Relaxed surfaces of Hf3Zn3N (Fd-3m)

Miller indices refer to the conventional cell with roughly a = 11.9 Å. A slab's termination, or an adsorbate's site, needn't be the most stable one. Unless it was free, the lattice is the bulk crystal's, which may come from another functional.

A (111) slab with Hf6Zn10 beyond the crystal's formula (Hf48N14Zn52), relaxed in r2SCAN+rVV10:
114
Lattice="8.4143 0 0 0 14.574 0 0 0 28.7405" pbc="T T F"
Zn 0.052 0.029 7.738
Zn 4.157 0.034 7.746
Zn 6.3 10.842 7.745
Zn 2.15 3.626 7.759
Zn 8.397 7.341 7.756
Zn 2.103 1.236 8.275
Zn 6.273 8.455 8.327
Hf 4.759 2.76 8.783
Hf 7.874 2.761 8.774
Hf 6.334 5.411 8.803
Hf 0.55 10.022 8.792
Hf 3.625 10.047 8.798
Hf 2.098 12.717 8.772
Zn 6.313 0.397 8.921
Zn 0.742 5.288 8.922
Zn 3.519 5.37 8.915
Zn 2.183 7.641 8.915
Zn 7.691 12.549 8.913
Zn 4.922 12.556 8.917
Hf 0.531 0.313 10.527
Hf 3.679 0.309 10.535
Hf 2.107 3.018 10.549
Hf 4.734 7.585 10.491
Hf 7.847 7.602 10.544
Hf 6.298 10.296 10.528
N 4.223 2.447 10.92
N 8.395 2.445 10.913
N 6.311 6.047 10.927
Zn 2.099 6.065 10.944
N 0.022 9.721 10.939
N 4.183 9.725 10.916
N 2.102 13.337 10.904
Zn 6.31 13.363 10.926
Hf 6.313 1.85 11.356
Hf 7.886 4.55 11.363
Hf 4.737 4.565 11.363
Hf 2.111 9.107 11.364
Hf 0.548 11.826 11.357
Hf 3.664 11.835 11.362
Zn 6.311 11.776 12.942
Zn 4.938 14.153 12.945
Zn 7.687 14.156 12.94
Zn 2.107 4.484 12.956
Zn 0.732 6.869 12.954
Zn 3.482 6.867 12.953
Hf 0.542 2.117 13.074
Hf 3.674 2.118 13.073
Hf 6.314 6.694 13.075
Hf 4.755 9.407 13.06
Hf 7.878 9.41 13.082
Hf 2.108 13.992 13.059
Zn 6.311 3.645 13.548
Zn 2.104 10.93 13.546
N 2.104 1.214 14.37
Zn 6.311 1.214 14.37
Zn 4.207 4.855 14.38
Zn 8.413 4.86 14.373
Zn 2.104 8.501 14.37
N 6.311 8.501 14.37
Zn 0 12.148 14.36
Zn 4.208 12.143 14.367
Zn 2.103 6.073 15.194
Zn 6.311 13.358 15.192
Hf 0.533 0.311 15.667
Hf 3.665 0.312 15.667
Hf 2.099 3.011 15.681
Hf 4.744 7.593 15.659
Hf 7.867 7.596 15.68
Hf 6.308 10.308 15.665
Zn 4.934 2.847 15.8
Zn 7.684 2.85 15.795
Zn 6.31 5.227 15.799
Zn 0.725 10.136 15.787
Zn 3.475 10.134 15.786
Zn 2.1 12.519 15.784
Hf 6.309 0.579 17.384
Hf 0.543 5.168 17.378
Hf 3.66 5.177 17.384
Hf 2.096 7.896 17.377
Hf 7.884 12.438 17.377
Hf 4.735 12.453 17.378
Zn 6.312 3.64 17.814
N 2.105 3.666 17.836
N 0.024 7.278 17.824
N 4.185 7.282 17.801
Zn 2.108 10.938 17.796
N 6.31 10.956 17.813
N 4.227 14.558 17.827
N 8.398 14.556 17.82
Hf 0.528 2.12 18.205
Hf 3.676 2.116 18.214
Hf 6.324 6.707 18.212
Hf 4.774 9.401 18.197
Hf 7.888 9.418 18.249
Hf 2.101 13.985 18.192
Zn 6.309 2.032 19.82
Zn 7.699 4.447 19.824
Zn 4.931 4.454 19.828
Zn 2.024 9.362 19.826
Zn 0.688 11.633 19.825
Zn 3.465 11.715 19.818
Hf 0.582 6.956 19.943
Hf 3.657 6.981 19.948
Hf 6.288 11.592 19.938
Hf 2.109 4.286 19.968
Hf 4.748 14.242 19.966
Hf 7.862 14.243 19.958
Zn 6.349 8.548 20.413
Zn 2.104 1.193 20.465
Zn 0.05 2.395 20.995
Zn 4.156 2.4 21.002
Zn 6.321 6.161 20.995
Zn 4.224 9.662 20.984
Zn 2.057 13.377 20.982

A (111) slab with Hf3Zn8 beyond the crystal's formula (Hf18N5Zn23), relaxed in r2SCAN+rVV10:
46
Lattice="8.4143 0 0 -4.2071 7.287 0 0 0 24.7066" pbc="T T F"
Zn -0.732 2.007 7.563
Zn 4.939 2.007 7.563
Zn 2.104 6.917 7.563
Hf 2.104 1.827 7.661
Hf 0.53 4.552 7.661
Hf 3.677 4.552 7.661
Zn -2.104 6.072 8.099
N 2.104 3.643 8.86
Zn -2.104 3.679 8.939
Zn -4.177 7.269 8.939
Zn -0.031 7.269 8.939
Zn 6.311 1.214 9.768
Hf 0.551 2.747 10.195
Hf 3.656 2.747 10.195
Hf 2.104 5.436 10.195
Zn 2.104 0.392 10.362
Zn -0.713 5.269 10.362
Zn 4.92 5.269 10.362
Hf 4.741 0.308 11.904
Hf 7.88 0.308 11.904
Hf 6.311 3.027 11.904
N 0 2.429 12.353
N 4.207 2.429 12.353
Zn -2.104 6.072 12.353
N 2.104 6.072 12.353
Hf 2.104 1.831 12.802
Hf 0.534 4.55 12.802
Hf 3.673 4.55 12.802
Zn -2.104 4.466 14.345
Zn -3.495 6.876 14.345
Zn -0.713 6.876 14.345
Hf -0.551 2.111 14.512
Hf 4.758 2.111 14.512
Hf 2.104 6.709 14.512
Zn 2.104 3.643 14.939
Zn 2.104 1.179 15.768
N 6.311 1.214 15.847
Zn -0.031 4.876 15.768
Zn 4.238 4.876 15.768
Zn -2.104 6.072 16.607
Hf 4.737 0.306 17.046
Hf 7.884 0.306 17.046
Hf 6.311 3.031 17.046
Zn 0.732 2.851 17.144
Zn 3.475 2.851 17.144
Zn 2.104 5.228 17.144

A (111) slab with Hf3Zn8 beyond the crystal's formula (Hf24N7Zn29), relaxed in r2SCAN+rVV10:
60
Lattice="8.4143 0 0 -4.2071 7.287 0 0 0 30.3792" pbc="T T F"
Zn -2.104 6.072 7.831
Zn 4.25 0.025 8.515
Zn 8.371 0.025 8.515
Zn 6.311 3.594 8.515
Zn 6.311 1.214 9.075
Hf 0.551 2.747 9.601
Hf 3.656 2.747 9.601
Hf 2.104 5.437 9.601
Zn 2.104 0.428 9.81
Zn -0.681 5.251 9.81
Zn 4.888 5.251 9.81
Hf 4.751 0.314 11.335
Hf 7.871 0.314 11.335
Hf 6.311 3.016 11.335
N 0.022 2.442 11.727
N 4.185 2.442 11.727
N 2.104 6.047 11.727
Zn -2.104 6.072 11.771
Hf 2.104 1.843 12.2
Hf 0.544 4.544 12.2
Hf 3.663 4.544 12.2
Zn -2.104 4.482 13.772
Zn -3.481 6.868 13.772
Zn -0.726 6.868 13.772
Hf -0.547 2.113 13.88
Hf 4.755 2.113 13.88
Hf 2.104 6.705 13.88
Zn 2.104 3.643 14.372
Zn 2.104 1.214 15.19
N 6.311 1.214 15.19
Zn 0 4.858 15.19
Zn 4.207 4.858 15.19
Zn -2.104 6.072 16.007
Hf 4.755 0.316 16.499
Hf 7.867 0.316 16.499
Hf 6.311 3.011 16.499
Zn 0.726 2.848 16.607
Zn 3.481 2.848 16.607
Zn 2.104 5.234 16.607
Hf 2.104 0.586 18.179
Hf -0.544 5.172 18.179
Hf 4.752 5.172 18.179
Zn 2.104 3.643 18.609
N -2.104 3.669 18.653
N -4.185 7.274 18.653
N -0.022 7.274 18.653
Hf -0.544 2.115 19.044
Hf 4.751 2.115 19.044
Hf 2.104 6.7 19.044
Zn 2.104 2.001 20.57
Zn 0.681 4.465 20.57
Zn 3.526 4.465 20.57
Hf -2.104 4.279 20.778
Hf -3.656 6.969 20.778
Hf -0.551 6.969 20.778
Zn 6.311 1.214 21.304
Zn -0.043 2.404 21.864
Zn 4.25 2.404 21.864
Zn 2.104 6.122 21.864
Zn 2.104 3.643 22.548

A (111) slab with Hf3Zn4 beyond the crystal's formula (Hf24N7Zn25), relaxed in r2SCAN+rVV10:
56
Lattice="8.4143 0 0 -4.2071 7.287 0 0 0 28.7405" pbc="T T F"
Zn 4.235 0.051 7.766
Zn 6.28 3.594 7.766
Zn 6.346 1.194 8.32
Hf 3.669 2.74 8.791
Hf 0.563 2.769 8.794
Hf 2.091 5.415 8.794
Zn 2.025 0.361 8.92
Zn -0.734 5.282 8.919
Zn 4.907 5.353 8.92
Hf 4.769 0.317 10.54
Hf 7.894 0.301 10.474
Hf 6.317 2.999 10.54
N 0.023 2.44 10.915
N 4.188 2.44 10.949
N 2.105 6.047 10.915
Zn -2.094 6.067 10.945
Hf 2.096 1.835 11.354
Hf 0.534 4.55 11.358
Hf 3.666 4.555 11.354
Zn -3.484 6.87 12.947
Zn -2.108 4.486 12.955
Zn -0.732 6.87 12.955
Hf -0.549 2.119 13.062
Hf 4.735 2.124 13.089
Hf 2.097 6.703 13.062
Zn 2.103 3.644 13.549
Zn 2.104 1.214 14.37
N 6.311 1.214 14.37
Zn 0 4.858 14.37
Zn 4.207 4.858 14.37
Zn -2.103 6.072 15.191
Hf 4.757 0.31 15.679
Hf 7.886 0.305 15.651
Hf 6.317 3.013 15.679
Zn 0.732 2.846 15.786
Zn 3.484 2.846 15.794
Zn 2.108 5.23 15.786
Hf 2.112 0.594 17.387
Hf -0.534 5.166 17.382
Hf 4.748 5.161 17.387
Zn 2.094 3.649 17.796
N -2.105 3.669 17.826
N -4.188 7.276 17.792
N -0.023 7.276 17.826
Hf -0.561 2.112 18.2
Hf 2.097 6.717 18.2
Hf 4.728 2.128 18.267
Zn 2.182 2.068 19.821
Zn 0.734 4.434 19.822
Zn 3.507 4.363 19.821
Hf -2.091 4.301 19.946
Hf -0.563 6.947 19.946
Hf -3.669 6.976 19.949
Zn 6.276 1.235 20.42
Zn -0.028 2.378 20.975
Zn 2.134 6.122 20.975

A (111) slab with Hf6Zn6 beyond the crystal's formula (Hf48N14Zn48), relaxed in r2SCAN+rVV10:
110
Lattice="8.4143 0 0 0 14.574 0 0 0 28.7405" pbc="T T F"
Zn 4.258 7.279 7.775
Zn 8.363 7.279 7.775
Zn 6.311 10.95 7.794
Zn 6.311 8.526 8.28
Zn 2.104 1.201 8.362
Hf 4.771 2.769 8.833
Hf 7.85 2.769 8.833
Hf 6.311 5.441 8.777
Hf 0.52 10.04 8.779
Hf 3.687 10.04 8.779
Hf 2.104 12.66 8.831
Zn 0.788 5.21 8.916
Zn 3.419 5.21 8.916
Zn 2.104 7.68 8.925
Zn 4.913 12.676 8.912
Zn 7.708 12.676 8.912
Zn 6.311 0.326 9
Hf 0.568 0.318 10.465
Hf 3.639 0.318 10.465
Hf 2.104 2.99 10.465
Hf 4.735 7.595 10.54
Hf 7.886 7.595 10.54
Hf 6.311 10.29 10.554
N 4.234 2.432 10.937
N 8.387 2.432 10.937
N 6.311 6.048 10.917
Zn 2.104 6.097 10.943
N 0.017 9.741 10.92
N 4.19 9.741 10.92
N 2.104 13.333 10.949
Zn 6.311 13.316 10.976
Hf 2.104 9.157 11.347
Hf 6.311 1.816 11.363
Hf 4.741 4.542 11.36
Hf 7.88 4.542 11.36
Hf 0.52 11.855 11.361
Hf 3.687 11.855 11.361
Zn 2.104 4.484 12.944
Zn 0.727 6.865 12.95
Zn 3.48 6.865 12.95
Zn 6.311 11.759 12.972
Zn 4.934 14.16 12.959
Zn 7.688 14.16 12.959
Hf 0.542 2.12 13.064
Hf 3.666 2.12 13.064
Hf 6.311 6.7 13.06
Hf 4.736 9.399 13.078
Hf 7.885 9.399 13.078
Hf 2.104 13.983 13.079
Zn 6.311 3.642 13.553
Zn 2.104 10.933 13.554
N 2.104 1.214 14.37
Zn 6.311 1.214 14.37
Zn 0.002 4.854 14.364
Zn 4.205 4.854 14.364
Zn 2.104 8.501 14.37
N 6.311 8.501 14.37
Zn 0.002 12.149 14.377
Zn 4.205 12.149 14.377
Zn 2.104 6.07 15.187
Zn 6.311 13.361 15.187
Hf 0.542 0.309 15.676
Hf 3.666 0.309 15.676
Hf 2.104 3.02 15.662
Hf 4.736 7.604 15.663
Hf 7.885 7.604 15.663
Hf 6.311 10.303 15.68
Zn 4.934 2.843 15.781
Zn 7.688 2.843 15.781
Zn 6.311 5.244 15.769
Zn 0.727 10.137 15.79
Zn 3.48 10.137 15.79
Zn 2.104 12.519 15.797
Hf 6.311 0.613 17.378
Hf 0.52 5.148 17.38
Hf 3.687 5.148 17.38
Hf 2.104 7.846 17.393
Hf 4.741 12.461 17.381
Hf 7.88 12.461 17.381
N 2.104 3.67 17.791
Zn 6.311 3.687 17.765
N 0.017 7.262 17.82
N 4.19 7.262 17.82
Zn 2.104 10.906 17.797
N 6.311 10.955 17.823
N 4.234 14.571 17.804
N 8.387 14.571 17.804
Hf 6.311 6.713 18.186
Hf 4.735 9.408 18.201
Hf 7.886 9.408 18.201
Hf 0.568 2.111 18.275
Hf 3.639 2.111 18.275
Hf 2.104 14.013 18.276
Zn 6.311 2.103 19.741
Zn 4.913 4.327 19.828
Zn 7.708 4.327 19.828
Zn 2.104 9.323 19.815
Zn 0.788 11.793 19.824
Zn 3.419 11.793 19.824
Hf 2.104 4.343 19.909
Hf 4.771 14.234 19.908
Hf 7.85 14.234 19.908
Hf 0.52 6.963 19.961
Hf 3.687 6.963 19.961
Hf 6.311 11.562 19.964
Zn 2.104 1.228 20.379
Zn 6.311 8.477 20.46
Zn 6.311 6.053 20.947
Zn 4.258 9.724 20.966
Zn 8.363 9.724 20.966
